Relaxed crystal structures

LuNi4C (P6/mmm), relaxed in r2SCAN:
{"group": "P6/mmm", "cell": {"a": 4.917, "c": 6.689}, "sites": [["Lu", "1a", 0, 0, 0], ["Lu", "1b", 0, 0, 0.5], ["Ni", "2c", "1/3", "2/3", 0], ["Ni", "6i", 0.5, 0, 0.3009], ["C", "2d", "1/3", "2/3", 0.5]]}

AcNi4Pb (Cmmm), relaxed in r2SCAN:
{"group": "Cmmm", "cell": {"a": 5.326, "b": 9.224, "c": 4.164}, "sites": [["Ac", "2a", 0, 0, 0], ["Ni", "4i", 0, 0.305, 0], ["Ni", "4f", 0.25, 0.25, 0.5], ["Pb", "2c", 0.5, 0, 0.5]]}

YNi4Si (P6/mmm), relaxed in r2SCAN:
{"group": "P6/mmm", "cell": {"a": 5.023, "c": 7.421}, "sites": [["Y", "1a", 0, 0, 0], ["Y", "1b", 0, 0, 0.5], ["Ni", "2c", "1/3", "2/3", 0], ["Ni", "6i", 0.5, 0, 0.262], ["Si", "2d", "1/3", "2/3", 0.5]]}

LaNi4C (P6/mmm), relaxed in r2SCAN:
{"group": "P6/mmm", "cell": {"a": 5.105, "c": 6.743}, "sites": [["La", "1a", 0, 0, 0], ["La", "1b", 0, 0, 0.5], ["Ni", "2c", "1/3", "2/3", 0], ["Ni", "6i", 0.5, 0, 0.3061], ["C", "2d", "1/3", "2/3", 0.5]]}

YNi4Sn (F-43m), relaxed in r2SCAN:
{"group": "F-43m", "cell": {"a": 6.996}, "sites": [["Y", "4a", 0, 0, 0], ["Sn", "4c", 0.25, 0.25, 0.25], ["Ni", "16e", 0.6243, 0.6243, 0.6243]]}

ScNi4Pb (F-43m), relaxed in r2SCAN:
{"group": "F-43m", "cell": {"a": 6.909}, "sites": [["Sc", "4a", 0, 0, 0], ["Pb", "4c", 0.25, 0.25, 0.25], ["Ni", "16e", 0.6254, 0.6254, 0.6254]]}
